Relaxed structures: Fm-3m LiI(100) on P-4m2 AlInP2(100) [zincblende (110)]

4 cells of LiI(100) on 3 of AlInP2(100), with [001] along [001]; the film is strained by +0.5% and −4.7% in the plane and +1.8% along its normal. The learned potential PET-MAD placed the film on the substrate, for up to three pairs of terminations. DFT then relaxed up to 6 Å on each side of the interface, with the rest of the substrate held and the rest of the film rigid, and the same atoms of each slab alone.

The interface (15 Al, 28 I, 15 In, 28 Li and 30 P atoms), relaxed in r2SCAN+rVV10:
116
Lattice="0 5.688 0 -11.9988 0 0 0 0 53.76" pbc="T T F"
P -8.002 1.447 6.908
P -4.002 1.447 6.908
P -0.003 1.447 6.908
Al -10.001 2.474 7.583
Al -6.002 2.474 7.583
Al -2.002 2.474 7.583
In -11.997 0.021 9.034
In -7.998 0.021 9.034
In -3.998 0.021 9.034
P -9.999 4.163 9.201
P -5.999 4.163 9.201
P -2 4.163 9.201
P -7.998 1.526 11.12
P -3.999 1.526 11.12
P 0.001 1.526 11.12
Al -9.998 2.829 11.178
Al -5.998 2.829 11.178
Al -1.999 2.829 11.178
In -7.999 0 13.149
In -4 0 13.149
In 0 0 13.149
P -9.999 4.138 13.149
P -5.999 4.138 13.149
P -2 4.138 13.149
P -7.999 1.55 15.149
P -4 1.55 15.149
P 0 1.55 15.149
Al -9.999 2.844 15.149
Al -5.999 2.844 15.149
Al -2 2.844 15.149
In -7.999 0 17.149
In -4 0 17.149
In 0 0 17.149
P -9.999 4.138 17.149
P -5.999 4.138 17.149
P -2 4.138 17.149
P -7.999 1.55 19.149
P -4 1.55 19.149
P 0 1.55 19.149
Al -9.999 2.844 19.149
Al -5.999 2.844 19.149
Al -2 2.844 19.149
In -4.003 0.001 21.144
P -6 4.138 21.135
In 0 5.672 21.13
In -7.995 0.005 21.154
P -9.994 4.126 21.15
P -2.004 4.123 21.156
P -11.997 1.542 23.163
P -7.978 1.568 23.169
P -4.024 1.574 23.159
Al -9.981 2.832 23.163
Al -2.012 2.826 23.171
Al -6.008 2.917 23.186
In -0.008 5.318 24.765
In -4.021 5.407 24.827
In -7.976 5.476 24.934
P -9.974 3.99 25.198
P -2.026 3.967 25.227
P -6.004 3.995 25.27
Li -9.316 3.637 27.636
Li -2.896 3.689 27.718
I -8.573 0.884 27.781
I -3.054 0.889 27.911
I -11.953 3.719 28.672
Li -5.885 0.899 28.859
Li -0.42 0.874 28.939
I -5.749 3.737 28.852
Li -11.85 3.724 31.587
I -8.894 3.72 31.647
Li -5.83 3.729 31.593
I -11.882 0.879 31.69
I -2.83 3.723 31.738
I -5.882 0.884 31.777
Li -8.841 0.875 31.899
Li -2.953 0.879 31.932
Li -11.875 0.879 34.769
I -8.876 0.879 34.769
Li -5.876 0.879 34.769
I -2.876 0.879 34.769
I -11.875 3.723 34.769
Li -8.876 3.723 34.769
I -5.876 3.723 34.769
Li -2.876 3.723 34.769
I -11.875 0.879 37.808
Li -8.876 0.879 37.808
I -5.876 0.879 37.808
Li -2.876 0.879 37.808
Li -11.875 3.723 37.808
I -8.876 3.723 37.808
Li -5.876 3.723 37.808
I -2.876 3.723 37.808
Li -11.875 0.879 40.847
I -8.876 0.879 40.847
Li -5.876 0.879 40.847
I -2.876 0.879 40.847
I -11.875 3.723 40.847
Li -8.876 3.723 40.847
I -5.876 3.723 40.847
Li -2.876 3.723 40.847
I -11.878 0.874 43.806
I -5.878 0.874 43.806
I -8.878 3.718 43.806
I -2.878 3.718 43.806
Li -8.868 0.876 43.987
Li -2.869 0.876 43.987
Li -11.868 3.72 43.987
Li -5.869 3.72 43.987
Li -11.869 0.884 46.617
Li -5.87 0.884 46.617
Li -8.87 3.728 46.617
Li -2.87 3.728 46.617
I -8.867 0.883 46.922
I -2.868 0.883 46.922
I -11.867 3.727 46.922
I -5.867 3.727 46.922

The strained slab of Fm-3m LiI(100) alone (28 I and 28 Li atoms), relaxed in r2SCAN+rVV10:
56
Lattice="0 5.688 0 -11.9988 0 0 0 0 32" pbc="T T F"
I -8.868 0.882 6.873
I -2.866 0.882 6.884
I -11.864 3.727 6.873
I -5.863 3.724 6.872
Li -11.918 0.884 7.193
Li -5.916 0.882 7.195
Li -8.884 3.728 7.199
Li -2.885 3.727 7.197
Li -8.873 0.885 9.821
Li -2.87 0.886 9.824
Li -11.865 3.727 9.8
Li -5.869 3.727 9.794
I -11.865 0.881 10.004
I -5.866 0.88 10.002
I -8.864 3.727 10.001
I -2.865 3.728 10.006
Li -11.87 0.88 12.976
I -8.87 0.88 12.976
Li -5.871 0.88 12.976
I -2.871 0.88 12.976
I -11.87 3.724 12.976
Li -8.87 3.724 12.976
I -5.871 3.724 12.976
Li -2.871 3.724 12.976
I -11.87 0.88 16.015
Li -8.87 0.88 16.015
I -5.871 0.88 16.015
Li -2.871 0.88 16.015
Li -11.87 3.724 16.015
I -8.87 3.724 16.015
Li -5.871 3.724 16.015
I -2.871 3.724 16.015
Li -11.87 0.88 19.054
I -8.87 0.88 19.054
Li -5.871 0.88 19.054
I -2.871 0.88 19.054
I -11.87 3.724 19.054
Li -8.87 3.724 19.054
I -5.871 3.724 19.054
Li -2.871 3.724 19.054
I -11.872 0.876 22.013
I -5.873 0.876 22.013
I -8.873 3.72 22.013
I -2.873 3.72 22.013
Li -8.863 0.878 22.194
Li -2.864 0.878 22.194
Li -11.863 3.722 22.194
Li -5.863 3.722 22.194
Li -11.864 0.885 24.824
Li -5.865 0.885 24.824
Li -8.864 3.729 24.824
Li -2.865 3.729 24.824
I -8.862 0.885 25.128
I -2.862 0.885 25.128
I -11.862 3.728 25.128
I -5.862 3.728 25.128

The interface (15 Al, 28 I, 15 In, 28 Li and 30 P atoms), relaxed in r2SCAN+rVV10:
116
Lattice="0 5.688 0 -11.9988 0 0 0 0 53.76" pbc="T T F"
P -10.004 3.938 6.836
P -6.004 3.938 6.836
P -2.005 3.938 6.836
In -8.005 5.266 7.418
In -4.005 5.266 7.418
In -0.006 5.266 7.418
Al -9.998 2.82 8.925
Al -5.999 2.82 8.925
Al -1.999 2.82 8.925
P -8 1.528 8.974
P -4 1.528 8.974
P 0 1.528 8.974
P -9.998 4.105 10.967
P -5.998 4.105 10.967
P -1.999 4.105 10.967
In -11.997 5.67 11.014
In -7.997 5.67 11.014
In -3.997 5.67 11.014
P -7.999 1.55 12.982
P -4 1.55 12.982
P 0 1.55 12.982
Al -9.999 2.844 12.982
Al -5.999 2.844 12.982
Al -2 2.844 12.982
In -7.999 0 14.982
In -4 0 14.982
In 0 0 14.982
P -9.999 4.138 14.982
P -5.999 4.138 14.982
P -2 4.138 14.982
P -7.999 1.55 16.982
P -4 1.55 16.982
P 0 1.55 16.982
Al -9.999 2.844 16.982
Al -5.999 2.844 16.982
Al -2 2.844 16.982
In -7.999 0 18.982
In -4 0 18.982
In 0 0 18.982
P -9.999 4.138 18.982
P -5.999 4.138 18.982
P -2 4.138 18.982
Al -6.003 2.814 20.943
P -8.01 1.528 21.01
P -3.999 1.527 21.01
P -0.007 1.534 21.001
Al -10.014 2.839 20.965
Al -1.998 2.843 20.973
P -10.047 4.184 22.94
P -6.006 4.151 22.914
P -1.976 4.161 22.956
In -0.028 0.093 23.118
In -8.024 5.673 23.053
In -3.981 5.675 23.06
Al -5.998 2.479 24.531
Al -10.052 2.583 24.639
Al -2.006 2.69 24.799
P -4.013 1.442 25.13
P -8.025 1.476 25.128
P -0.008 1.472 25.243
I -2.485 4.026 27.15
Li -8.698 0.976 27.5
Li -3.189 1.11 27.571
I -9.415 3.923 27.76
I -6.072 1.064 28.662
Li -0.12 3.971 28.828
I -0.409 1.124 28.943
Li -6.842 3.89 28.973
Li -6.303 1.089 31.636
I -9.28 1.096 31.714
Li -0.349 1.108 31.695
I -6.348 3.934 31.724
I -3.369 1.097 31.835
I -0.328 3.951 31.838
Li -9.403 3.94 32.048
Li -3.27 3.941 32.06
Li -9.337 1.097 34.86
I -6.338 1.097 34.86
Li -3.338 1.097 34.86
I -0.338 1.097 34.86
I -9.337 3.941 34.86
Li -6.338 3.941 34.86
I -3.338 3.941 34.86
Li -0.338 3.941 34.86
I -9.337 1.097 37.899
Li -6.338 1.097 37.899
I -3.338 1.097 37.899
Li -0.338 1.097 37.899
Li -9.337 3.941 37.899
I -6.338 3.941 37.899
Li -3.338 3.941 37.899
I -0.338 3.941 37.899
Li -9.337 1.097 40.938
I -6.338 1.097 40.938
Li -3.338 1.097 40.938
I -0.338 1.097 40.938
I -9.337 3.941 40.938
Li -6.338 3.941 40.938
I -3.338 3.941 40.938
Li -0.338 3.941 40.938
I -9.339 1.093 43.897
I -3.34 1.093 43.897
I -6.34 3.937 43.897
I -0.34 3.937 43.897
Li -6.33 1.095 44.078
Li -0.331 1.095 44.078
Li -9.33 3.939 44.078
Li -3.331 3.939 44.078
Li -9.331 1.103 46.708
Li -3.332 1.103 46.708
Li -6.332 3.947 46.708
Li -0.332 3.947 46.708
I -6.329 1.102 47.012
I -0.33 1.102 47.012
I -9.329 3.946 47.012
I -3.329 3.946 47.012
